Relaxed structures from a DFT study of B on Si's site next to N on O's site in SiO2 (P3221)

They can include metastable forms, forms that only their symmetry keeps from distorting, and reference structures, such as a clean host or a free molecule. Many lattices were held, and may come from another functional. Learned potentials proposed many of the starting structures, and made any amorphous part.

A supercell with the defect (1 B, 1 N, 95 O and 47 Si atoms, net moment 2 μB), relaxed in HSE06:
144
Lattice="-12.2981 4.2602 0 -2.4596 -12.7805 0 7.3788 4.2602 10.8321" pbc="T T T"
Si -3.595 -6.314 0.011
Si -6.074 -2.01 0.001
Si -1.154 -1.996 0.008
O -12.102 -6.08 0.567
O -9.531 -1.748 0.641
O -4.623 -1.74 0.646
O -4.678 -10.258 0.657
O -7.119 -6.046 0.652
O -2.17 -6.006 0.692
O -12.008 2.521 0.671
O -7.096 2.515 0.656
N -2.15 -10.942 0.943
O -4.642 -6.781 1.148
O -9.61 -6.74 1.121
O -4.65 1.743 1.142
O -11.992 -2.472 1.155
O -7.08 -2.499 1.163
O -2.164 -2.498 1.159
O -9.546 1.761 1.156
Si -11.09 -6.5 1.726
Si -3.696 -10.75 1.813
Si -6.094 -6.532 1.795
Si -1.138 -6.504 1.822
Si -8.538 -2.262 1.804
Si -3.619 -2.257 1.796
Si -10.99 2.009 1.816
Si -6.097 1.997 1.808
O -9.066 -3.643 2.436
O -4.144 -3.638 2.426
O -6.611 0.614 2.448
O -1.653 0.624 2.446
O -11.533 -7.875 2.453
O -6.596 -7.913 2.455
O -1.648 -7.879 2.485
O -11.503 0.629 2.461
O -3.483 -9.655 2.949
O -11.001 -5.353 2.875
O -6.009 -5.406 2.948
O -1.063 -5.395 2.988
O -8.469 -1.152 2.973
O -3.535 -1.137 2.957
O 1.388 -1.135 2.979
O -5.998 3.104 2.976
Si -7.526 -8.533 3.618
Si -2.577 -8.501 3.636
Si -10.033 -4.271 3.568
Si -5.071 -4.266 3.586
Si -0.128 -4.255 3.627
Si -7.533 -0.013 3.615
Si -2.602 -0.009 3.612
Si -9.962 4.257 3.625
O -6 -3.127 4.236
O -3.526 1.145 4.239
O -8.456 -7.402 4.275
O -3.557 -7.407 4.285
O -10.925 -3.114 4.25
O -1.075 -3.121 4.265
O -8.465 1.125 4.266
O 1.385 1.126 4.277
O -9.118 -4.926 4.725
O -4.121 -4.885 4.732
O -1.66 -9.151 4.785
O 0.81 -4.873 4.784
O -6.589 -0.633 4.767
O -1.66 -0.62 4.761
O -9.016 3.628 4.772
O -4.125 3.627 4.771
Si -8.549 -6.263 5.411
Si -3.628 -6.253 5.418
Si 1.315 -6.265 5.421
Si -6.072 -2.018 5.404
Si -1.152 -2.001 5.42
Si -8.525 2.239 5.431
Si -3.608 2.25 5.418
Si 1.317 2.25 5.434
O -2.166 -6.026 6.049
O -4.618 -1.773 6.048
O -2.146 2.494 6.044
O -7.105 -5.971 6.062
O -9.537 -1.771 6.087
O 0.301 -1.75 6.059
O -7.077 2.435 6.102
O 2.77 2.496 6.075
O 0.293 -6.759 6.569
O -4.644 -6.697 6.584
O -7.078 -2.533 6.551
O -2.161 -2.488 6.575
O 2.749 -2.503 6.578
O -4.604 1.74 6.575
O 0.309 1.765 6.592
O -7.075 6.012 6.585
Si -1.162 -6.518 7.211
Si -6.097 -6.441 7.236
Si -8.514 -2.277 7.23
Si 1.296 -2.26 7.22
Si -3.617 -2.249 7.223
Si -1.153 2.01 7.22
Si 3.772 1.991 7.234
Si -6.049 1.967 7.257
O -1.675 -7.897 7.863
O -9.047 -3.659 7.864
O -4.119 -3.622 7.885
O 0.768 -3.638 7.861
O -6.512 0.592 7.949
O -1.67 0.634 7.865
O 3.247 0.61 7.871
O -4.136 4.948 7.877
O -1.105 -5.396 8.367
O 3.901 -5.435 8.396
O -6.032 -5.314 8.388
O -3.548 -1.108 8.358
O 1.364 -1.144 8.38
O -5.968 3.13 8.373
O -1.099 3.14 8.369
O 3.844 3.104 8.401
Si 2.319 -8.527 9.028
Si -0.18 -4.25 9.012
Si -2.613 0.017 9.02
Si 2.324 -0.029 9.029
Si -5.053 4.283 9.023
Si -0.152 4.264 9.023
Si -5.08 -4.187 9.06
Si -7.421 -0.099 9.1
O 1.379 -7.379 9.659
O -1.112 -3.112 9.656
O -5.967 -3.021 9.698
O 1.403 1.105 9.703
O -3.539 1.164 9.664
O -6.002 5.407 9.682
O -1.075 5.405 9.678
O 3.928 -3.228 9.756
O 3.271 -0.697 10.146
O -4.152 -4.874 10.192
O 0.746 -4.881 10.176
O -6.497 -0.755 10.241
O -1.675 -0.607 10.174
O 0.784 3.617 10.166
O -4.114 3.665 10.18
O 5.706 3.652 10.206
B -5.932 -1.996 10.681
Si 1.254 -6.264 10.809
Si -1.194 -1.998 10.823
Si -3.607 2.28 10.826
Si -1.167 6.532 10.829

A supercell with the defect (1 B, 1 N, 95 O and 47 Si atoms), relaxed in HSE06:
144
Lattice="-12.2981 4.2602 0 -2.4596 -12.7805 0 7.3788 4.2602 10.8321" pbc="T T T"
Si -8.564 -6.32 0.004
Si -6.124 -2.079 0.047
Si -10.965 -1.987 -0.001
Si -1.133 -2.031 0.002
Si -8.54 2.268 0.076
O -4.579 -10.249 0.61
O -2.177 -6.079 0.551
O -12.013 -5.959 0.642
O -4.65 -1.812 0.639
O -11.985 2.52 0.648
O -7.108 -6.07 0.651
O -9.517 -1.78 0.666
O -7.071 2.558 0.663
O -4.63 -6.783 1.149
O -2.164 -2.566 1.126
O -12.002 -2.443 1.145
O -2.136 -11.016 1.159
O -9.58 -6.754 1.18
O -7.107 -2.611 1.22
O -4.596 1.832 1.161
O -9.518 1.765 1.253
Si -1.182 -6.503 1.744
Si -3.593 -10.747 1.783
Si -11.035 -6.489 1.818
Si -6.079 -6.534 1.805
Si -3.609 -2.274 1.783
Si -11.004 2.007 1.821
Si -6.053 2.055 1.806
Si -8.554 -2.273 1.862
O -11.584 -7.874 2.434
O -1.648 -7.887 2.42
O 0.736 -3.641 2.4
O -6.58 0.662 2.402
O -1.68 0.655 2.396
O -6.583 -7.906 2.475
O -4.143 -3.625 2.463
O -9.174 -3.562 2.593
O -3.524 -9.631 2.946
O -1.194 -5.343 2.864
O -3.522 -1.12 2.909
O -10.96 -5.402 3.006
O -5.98 -5.413 2.96
O 1.342 -1.154 2.998
O -8.427 -1.108 2.963
O -5.999 3.14 2.998
Si -0.243 -4.23 3.535
Si -7.521 -8.501 3.642
Si -2.546 -8.528 3.595
Si -5.056 -4.271 3.62
Si -7.477 0.031 3.577
Si -2.614 0.043 3.551
Si -10.006 4.25 3.614
Si -10.093 -4.249 3.729
O -1.142 -3.057 4.167
O -3.552 1.181 4.196
O -8.451 -7.354 4.283
O -3.432 -7.393 4.313
O -6.025 -3.18 4.293
O -8.418 1.127 4.277
O 1.352 1.086 4.312
O 1.183 -7.469 4.423
O -1.598 -9.185 4.71
O -4.066 -4.87 4.744
O 0.694 -4.898 4.662
O -6.469 -0.602 4.665
O -1.674 -0.549 4.716
O -9.033 3.631 4.739
O -9.108 -4.884 4.846
O -4.13 3.66 4.805
Si -1.261 -1.968 5.349
Si -3.433 -6.2 5.39
Si -6.298 -2.03 5.387
Si 1.335 2.245 5.428
Si -8.565 2.252 5.42
Si -3.622 2.253 5.4
Si 0.775 -6.29 5.465
Si -8.501 -6.248 5.459
O -1.891 -5.716 5.793
O -7.002 -6.031 6.039
O -7.686 -2.368 6.135
O 0.148 -1.774 6.094
O -7.147 2.519 6.129
O -2.175 2.474 6.07
O 2.804 2.468 6.056
N -0.764 -6.525 6.243
O -2.412 -2.432 6.37
O -5.044 -1.911 6.377
O 2.644 -2.52 6.498
O -4.657 1.715 6.513
O -4.43 -6.639 6.602
O 1.966 -6.211 6.558
O 0.318 1.823 6.605
O -7.023 6.016 6.64
Si -5.943 -6.482 7.185
Si -8.878 -2.252 7.205
Si 1.21 -2.277 7.194
Si -6.074 2.01 7.219
Si -1.146 2.04 7.234
Si 3.793 1.987 7.239
Si -3.74 -2.258 7.25
B -1.103 -6.644 7.671
O 0.669 -3.652 7.834
O -3.991 4.915 7.845
O -6.603 0.648 7.887
O 3.234 0.622 7.885
O -1.629 0.662 7.91
O -8.987 -3.671 7.963
O -3.984 -3.658 8.005
O -1.615 -7.83 8.064
O -5.948 -5.356 8.342
O 3.765 -5.358 8.274
O 1.349 -1.155 8.346
O -3.551 -1.081 8.331
O -5.897 3.157 8.335
O 3.828 3.126 8.385
O -1.087 3.199 8.356
O -1.032 -5.592 8.528
Si -0.168 -4.322 9.036
Si -7.587 -0.008 8.981
Si -2.59 0.004 9.023
Si 2.273 -0.018 9.014
Si -4.958 4.292 8.983
Si 2.315 -8.546 9.071
Si -5.03 -4.258 9.072
Si -0.168 4.271 9.125
O 3.755 -3.141 9.621
O -5.911 5.416 9.638
O 1.379 -7.384 9.687
O -1.133 -3.219 9.709
O -5.979 -3.096 9.654
O -3.519 1.132 9.695
O 1.324 1.1 9.681
O -1.12 5.396 9.763
O 0.858 -4.852 10.161
O -1.676 -0.687 10.156
O -6.676 -0.644 10.15
O 3.198 -0.646 10.175
O 5.672 3.608 10.244
O -4.048 3.657 10.154
O -4.191 -4.888 10.287
O 0.695 3.568 10.286
Si 1.336 -6.235 10.824
Si -6.079 -1.981 10.815
Si 3.722 -2.035 10.792
